Relaxed point defects in Ba2SrB18 (P4/mmm)

Each is one defect in a periodic cell, named by the atoms that it adds and removes. Nearby atoms may have rearranged, and its site needn't be the most stable one. Unless it was free, the lattice is the bulk crystal's, which may come from another functional.

One interstitial Cu atom (B90Ba10CuSr5), relaxed in r2SCAN with the lattice free:
106
Lattice="8.5222 -4.2423 0 4.2629 8.4883 0 0 0 12.7341" pbc="T T T"
B 6.375 -2.145 0.849
B 2.135 2.108 0.845
B 10.661 2.113 0.845
B 6.422 6.367 0.849
B 6.398 2.111 0.853
B 5.132 -2.138 2.096
B 7.647 -2.138 2.086
B 9.394 -2.141 2.091
B 2.142 -0.876 2.088
B 6.379 -0.887 2.097
B 2.137 0.856 2.084
B 6.383 0.859 2.099
B 10.662 0.858 2.086
B 3.395 2.106 2.095
B 5.138 2.116 2.093
B 7.658 2.106 2.093
B 9.402 2.116 2.095
B 2.134 3.364 2.086
B 6.414 3.363 2.099
B 10.659 3.365 2.084
B 6.418 5.109 2.097
B 10.655 5.098 2.088
B 3.402 6.363 2.091
B 5.15 6.359 2.086
B 7.664 6.36 2.096
B 6.394 -2.139 3.35
B 2.133 2.116 3.348
B 10.663 2.106 3.348
B 6.403 6.361 3.35
B 6.398 2.111 3.352
Ba 4.264 -0.011 4.24
Ba 8.526 -0.013 4.231
Ba 4.27 4.235 4.231
Ba 8.533 4.233 4.24
Ba 4.269 8.476 4.234
B 6.397 -2.136 5.104
B 2.135 2.113 5.103
B 6.398 2.111 5.105
B 10.661 2.108 5.103
B 6.4 6.357 5.104
B 5.142 -2.134 6.359
B 7.653 -2.133 6.359
B 9.402 -2.131 6.359
B 2.136 -0.88 6.359
B 6.397 -0.882 6.359
B 2.136 0.86 6.359
B 6.398 0.858 6.359
B 10.66 0.859 6.359
B 3.392 2.112 6.359
B 5.142 2.112 6.359
B 7.654 2.11 6.359
B 9.404 2.11 6.359
B 2.136 3.363 6.359
B 6.398 3.363 6.359
B 10.661 3.362 6.359
B 6.399 5.104 6.359
B 10.661 5.102 6.359
B 3.394 6.353 6.359
B 5.144 6.354 6.359
B 7.655 6.356 6.359
B 6.397 -2.136 7.614
B 2.135 2.113 7.615
B 6.398 2.111 7.613
B 10.661 2.108 7.615
B 6.4 6.357 7.614
Ba 4.264 -0.011 8.478
Ba 8.526 -0.013 8.487
Ba 4.27 4.235 8.487
Ba 8.533 4.233 8.478
Ba 4.269 8.476 8.484
B 6.394 -2.139 9.368
B 2.133 2.116 9.37
B 6.398 2.111 9.366
B 10.663 2.106 9.37
B 6.403 6.361 9.368
B 5.132 -2.138 10.622
B 7.646 -2.138 10.632
B 9.394 -2.141 10.627
B 2.142 -0.876 10.63
B 6.379 -0.887 10.621
B 2.137 0.856 10.634
B 6.383 0.859 10.619
B 10.662 0.858 10.632
B 3.395 2.106 10.623
B 5.138 2.116 10.625
B 7.658 2.106 10.625
B 9.402 2.116 10.623
B 2.134 3.364 10.632
B 6.414 3.363 10.619
B 10.659 3.365 10.634
B 6.418 5.109 10.621
B 10.655 5.098 10.63
B 3.402 6.363 10.627
B 5.15 6.359 10.632
B 7.664 6.36 10.622
B 6.375 -2.145 11.869
B 2.135 2.108 11.873
B 6.398 2.111 11.865
B 10.661 2.113 11.873
B 6.422 6.367 11.869
Sr 4.22 -0.006 12.726
Sr 8.084 -0.029 12.726
Cu 2.137 4.232 12.726
Sr 8.576 4.228 12.726
Sr 4.712 4.251 12.726
Sr 4.269 8.476 12.726
